Relaxed crystal structures

MgHgSn2P4 (I-4), relaxed in r2SCAN+rVV10:
{"group": "I-4", "cell": {"a": 5.889, "c": 11.505}, "sites": [["Mg", "2a", 0, 0, 0], ["Hg", "2c", 0, 0.5, 0.25], ["Sn", "2b", 0, 0, 0.5], ["Sn", "2d", 0, 0.5, 0.75], ["P", "8g", 0.2457, 0.2527, 0.6237]]}

CdSiAsP (I212121), relaxed in r2SCAN+rVV10:
{"group": "I2_12_12_1", "cell": {"a": 5.747, "b": 5.827, "c": 10.661}, "sites": [["Cd", "4c", 0, 0.25, 0.117], ["Si", "4c", 0, 0.25, 0.6209], ["As", "4a", 0.2877, 0, 0.25], ["P", "4b", 0.25, 0.548, 0]]}

AgGeSiP3 (Cm), relaxed in r2SCAN+rVV10:
{"group": "Cm", "cell": {"a": 12.708, "b": 3.74, "c": 5.59, "beta": 115.88}, "sites": [["Ag", "2a", 0, 0, 0], ["Ge", "2a", 0.3337, 0, 0.3377], ["Si", "2a", 0.6634, 0, 0.6659], ["P", "2a", 0.1735, 0, 0.915], ["P", "2a", 0.5033, 0, 0.2926], ["P", "2a", 0.8219, 0, 0.5815]]}

AgGeSiP3 (Cc), relaxed in r2SCAN+rVV10:
{"group": "Cc", "cell": {"a": 6.599, "b": 11.622, "c": 6.534, "beta": 107.41}, "sites": [["Ag", "4a", 0, 0.0819, 0], ["Si", "4a", 0.0125, 0.417, -0.0078], ["Ge", "4a", -0.0144, 0.7448, -0.0132], ["P", "4a", 0.3862, 0.0743, 0.1251], ["P", "4a", 0.3596, 0.4052, 0.109], ["P", "4a", 0.3649, 0.762, 0.1059]]}

AgGeSiP3 (Cm), relaxed in r2SCANh:
{"group": "Cm", "cell": {"a": 12.725, "b": 3.742, "c": 5.605, "beta": 115.92}, "sites": [["Ag", "2a", 0, 0, 0], ["Ge", "2a", 0.3337, 0, 0.3384], ["Si", "2a", 0.6633, 0, 0.6662], ["P", "2a", 0.1742, 0, 0.9157], ["P", "2a", 0.5032, 0, 0.2951], ["P", "2a", 0.8213, 0, 0.58]]}

Zn2Si2As3P (C2), relaxed in r2SCAN+rVV10:
{"group": "C2", "cell": {"a": 12.075, "b": 5.539, "c": 5.519, "beta": 116.84}, "sites": [["Zn", "4c", 0.1211, 0, 0.862], ["Si", "4c", 0.1232, 0.5139, 0.3785], ["As", "2a", 0, 0.272, 0], ["As", "4c", 0.2499, 0.7599, 0.2606], ["P", "2b", 0, 0.7404, 0.5]]}
